Relaxed structures: I4/mcm Co2B(211) on Pm-3m TmAu(100)

2 cells of Co2B(211) on 4 of TmAu(100), with [11-3] along [010]; the film is strained by −2.5% and −3.8% in the plane and +3.5% along its normal. The learned potential PET-MAD placed the film on the substrate, for up to three pairs of terminations. DFT then relaxed up to 6 Å on each side of the interface, with the rest of the substrate held and the rest of the film rigid, and the same atoms of each slab alone.

The interface (16 Au, 24 B, 48 Co and 16 Tm atoms), relaxed in r2SCAN+rVV10:
104
Lattice="-7.0191 0 0 -3.5095 -7.0191 0 0 0 40.32" pbc="T T F"
Au -8.783 -5.263 7.407
Au -5.273 -5.263 7.407
Au -5.273 -1.754 7.407
Au -1.764 -1.754 7.407
Tm -7.026 -3.512 9.018
Tm -3.516 -3.512 9.018
Tm -3.516 -0.002 9.018
Tm -0.007 -0.002 9.018
Au -8.776 -5.261 10.87
Au -5.266 -5.261 10.87
Au -5.266 -1.752 10.87
Au -1.757 -1.752 10.87
Tm -7.019 -3.51 12.667
Tm -3.51 -3.51 12.667
Tm -3.51 0 12.667
Tm 0 0 12.667
Au -8.774 -5.264 14.422
Au -5.264 -5.264 14.422
Au -5.264 -1.755 14.422
Au -1.755 -1.755 14.422
Tm -7.011 -0.021 16.146
Tm -3.521 -0.008 16.162
Tm -7.021 -3.529 16.397
Tm -3.509 -3.518 16.393
Au -5.243 -5.49 17.827
Au -8.811 -5.471 17.886
Au -5.264 -1.588 17.867
Au -1.751 -1.576 17.857
Tm -7.048 -0.101 19.94
Tm -7.023 -6.957 19.971
Tm -5.293 -3.618 20.027
Tm -1.749 -3.484 20.095
Co -7.002 -4.724 21.908
B -3.548 -4.235 21.871
Co -1.742 -1.219 21.945
B -5.3 -0.723 21.856
Co -4.76 -5.82 22.129
Co -6.518 -2.305 22.131
Co -9.275 -5.783 22.155
Co -4.002 -2.276 22.159
Co -7.028 -6.886 22.618
B -5.256 -3.879 22.699
Co -1.771 -3.377 22.688
B -6.992 -0.364 22.667
B -6.994 -3.64 23.704
B -1.748 -0.117 23.724
Co -3.559 -4.183 23.919
Co -5.299 -0.668 23.905
Co -5.863 -5.257 24.263
Co -8.252 -5.245 24.262
Co -7.617 -1.746 24.257
Co -2.988 -1.734 24.265
Co -3.569 -6.358 24.595
Co -5.327 -2.839 24.6
B -7.117 -6.862 24.799
B -1.865 -3.357 24.82
B -8.876 -6.609 25.764
B -3.614 -3.101 25.77
Co -7.122 -3.63 25.913
Co -1.857 -0.119 25.915
Co -4.814 -4.717 26.274
Co -2.438 -4.708 26.295
Co -6.566 -1.206 26.277
Co -4.192 -1.195 26.291
Co -7.161 -5.788 26.618
Co -1.897 -2.276 26.619
B -3.643 -6.332 26.761
B -5.397 -2.822 26.761
B -5.441 -6.055 27.771
B -7.196 -2.546 27.771
Co -8.958 -6.582 27.935
Co -3.694 -3.073 27.935
Co -8.382 -4.159 28.286
Co -6.054 -4.165 28.265
Co -0.79 -0.656 28.265
Co -3.118 -0.65 28.286
Co -3.724 -5.251 28.616
Co -5.478 -1.742 28.616
B -7.24 -5.779 28.78
B -1.976 -2.269 28.78
B -9.039 -5.502 29.789
B -3.775 -1.992 29.789
Co -5.537 -6.029 29.954
Co -7.292 -2.519 29.954
Co -4.961 -3.606 30.305
Co -2.633 -3.612 30.283
Co -6.716 -0.096 30.305
Co -4.388 -0.102 30.283
Co -7.321 -4.698 30.634
Co -2.057 -1.188 30.634
B -3.819 -5.225 30.799
B -5.574 -1.716 30.799
B -5.618 -4.948 31.808
B -7.373 -1.439 31.808
Co -9.134 -5.476 31.973
Co -3.87 -1.966 31.973
Co -6.804 -6.562 32.324
Co -4.476 -6.568 32.302
Co -6.231 -3.058 32.302
Co -1.54 -3.052 32.324
Co -3.9 -4.144 32.653
Co -5.655 -0.635 32.653
B -7.417 -4.671 32.817
B -2.152 -1.162 32.817

The strained slab of I4/mcm Co2B(211) alone (24 B and 48 Co atoms), relaxed in r2SCAN+rVV10:
72
Lattice="-7.0191 0 0 -3.5095 -7.0191 0 0 0 25.6" pbc="T T F"
B -3.545 -4.207 7.45
B -5.3 -0.698 7.45
Co -6.984 -4.688 7.48
Co -1.72 -1.179 7.48
Co -9.299 -5.764 7.74
Co -4.034 -2.255 7.74
Co -4.741 -5.832 7.788
Co -6.496 -2.323 7.788
Co -7.06 -6.889 8.094
B -5.198 -3.873 8.149
Co -1.796 -3.379 8.094
B -6.953 -0.363 8.149
B -7.109 -3.644 9.296
B -1.845 -0.135 9.296
Co -3.564 -4.183 9.482
Co -5.319 -0.674 9.482
Co -8.296 -5.271 9.791
Co -5.903 -5.241 9.778
Co -3.032 -1.761 9.791
Co -7.658 -1.731 9.778
Co -3.612 -6.367 10.121
Co -5.367 -2.857 10.121
B -7.114 -6.868 10.303
B -1.849 -3.358 10.303
B -8.919 -6.603 11.314
B -3.655 -3.093 11.314
Co -7.159 -3.63 11.451
Co -1.895 -0.121 11.451
Co -4.855 -4.716 11.809
Co -2.478 -4.701 11.815
Co -6.61 -1.207 11.809
Co -4.233 -1.192 11.815
Co -7.199 -5.791 12.147
Co -1.935 -2.281 12.147
B -3.686 -6.329 12.295
B -5.441 -2.819 12.295
B -5.485 -6.052 13.305
B -7.24 -2.542 13.305
Co -9.002 -6.579 13.469
Co -3.738 -3.07 13.469
Co -8.426 -4.156 13.82
Co -6.098 -4.162 13.799
Co -0.834 -0.652 13.799
Co -3.162 -0.646 13.82
Co -3.767 -5.248 14.149
Co -5.522 -1.738 14.149
B -7.284 -5.775 14.314
B -2.02 -2.266 14.314
B -9.083 -5.498 15.323
B -3.818 -1.989 15.323
Co -5.58 -6.026 15.488
Co -7.335 -2.516 15.488
Co -5.005 -3.602 15.839
Co -2.676 -3.608 15.817
Co -6.759 -0.093 15.839
Co -4.431 -0.099 15.817
Co -7.365 -4.695 16.168
Co -2.101 -1.185 16.168
B -3.863 -5.222 16.333
B -5.617 -1.712 16.333
B -5.661 -4.945 17.342
B -7.416 -1.435 17.342
Co -9.178 -5.472 17.507
Co -3.914 -1.963 17.507
Co -4.519 -6.564 17.836
Co -6.274 -3.055 17.836
Co -6.848 -6.558 17.857
Co -1.583 -3.049 17.857
Co -3.943 -4.141 18.187
Co -5.698 -0.631 18.187
B -7.46 -4.668 18.351
B -2.196 -1.159 18.351

The interface (16 Au, 24 B, 48 Co and 16 Tm atoms), relaxed in r2SCAN+rVV10:
104
Lattice="-7.0191 0 0 -3.5095 -7.0191 0 0 0 38.4" pbc="T T F"
Tm -7.019 -7.014 6.697
Tm -3.51 -7.014 6.697
Tm -7.019 -3.505 6.697
Tm -3.51 -3.505 6.697
Au -8.777 -5.259 8.351
Au -5.267 -5.259 8.351
Au -5.267 -1.749 8.351
Au -1.757 -1.749 8.351
Tm -7.018 -7.017 10.269
Tm -3.508 -7.017 10.269
Tm -7.018 -3.508 10.269
Tm -3.508 -3.508 10.269
Au -8.774 -5.264 12.09
Au -5.264 -5.264 12.09
Au -5.264 -1.755 12.09
Au -1.755 -1.755 12.09
Tm -7.019 -3.51 13.845
Tm -3.51 -3.51 13.845
Tm -3.51 0 13.845
Tm 0 0 13.845
Au -5.216 -5.125 15.626
Au -8.843 -5.104 15.685
Au -5.3 -2.03 15.767
Au -1.752 -2.016 15.755
Tm -7.04 -6.972 17.071
Tm -7.029 -0.086 17.247
Tm -3.553 -3.648 17.703
Tm -7.04 -3.518 17.972
Au -1.977 -1.551 18.776
Au -5.098 -1.523 18.826
Au -5.304 -5.656 18.946
Au -8.767 -5.55 18.927
B -5.559 -2.891 20.647
Co -7.183 -6.902 20.657
B -3.763 -6.368 20.731
Co -1.923 -3.393 20.673
Co -6.735 -4.484 20.947
Co -4.265 -4.441 21.062
Co -1.408 -0.957 21.13
Co -6.032 -0.918 21.09
Co -3.727 -2.061 21.325
Co -9.002 -5.556 21.474
B -7.199 -2.562 21.499
B -5.497 -6.051 21.597
B -7.228 -5.816 22.538
B -2.021 -2.312 22.566
Co -5.497 -2.841 22.71
Co -3.777 -6.36 22.782
Co -7.83 -3.909 23.07
Co -3.206 -3.924 23.081
Co -4.954 -0.416 23.083
Co -2.588 -0.411 23.109
Co -5.554 -5.003 23.436
Co -7.296 -1.516 23.42
B -9.062 -5.525 23.598
B -3.798 -2.031 23.579
B -3.843 -5.264 24.599
B -5.577 -1.774 24.576
Co -7.345 -5.804 24.735
Co -2.075 -2.299 24.736
Co -9.679 -6.883 25.091
Co -5.035 -6.893 25.101
Co -6.784 -3.38 25.094
Co -4.405 -3.363 25.11
Co -9.133 -4.457 25.438
Co -3.869 -0.946 25.435
B -5.616 -4.997 25.581
B -7.37 -1.487 25.581
B -7.415 -4.72 26.591
B -2.15 -1.21 26.591
Co -3.912 -5.247 26.755
Co -5.667 -1.738 26.755
Co -8.601 -6.333 27.106
Co -6.272 -6.34 27.084
Co -8.027 -2.83 27.084
Co -3.336 -2.824 27.106
Co -5.697 -3.916 27.435
Co -0.432 -0.406 27.435
B -9.213 -4.443 27.6
B -3.949 -0.934 27.6
B -3.993 -4.167 28.609
B -5.748 -0.657 28.609
Co -7.51 -4.694 28.774
Co -2.246 -1.184 28.774
Co -9.87 -5.786 29.103
Co -5.179 -5.78 29.125
Co -6.934 -2.271 29.125
Co -4.606 -2.276 29.103
Co -7.54 -6.872 29.454
Co -2.275 -3.363 29.454
B -5.792 -3.89 29.619
B -0.528 -0.38 29.619
B -7.591 -3.613 30.628
B -2.326 -0.104 30.628
Co -4.088 -4.14 30.792
Co -5.843 -0.631 30.792
Co -8.777 -5.227 31.143
Co -6.449 -5.232 31.122
Co -3.513 -1.717 31.143
Co -1.184 -1.723 31.122
Co -4.118 -6.319 31.473
Co -5.873 -2.809 31.473
B -7.635 -6.846 31.637
B -2.37 -3.336 31.637
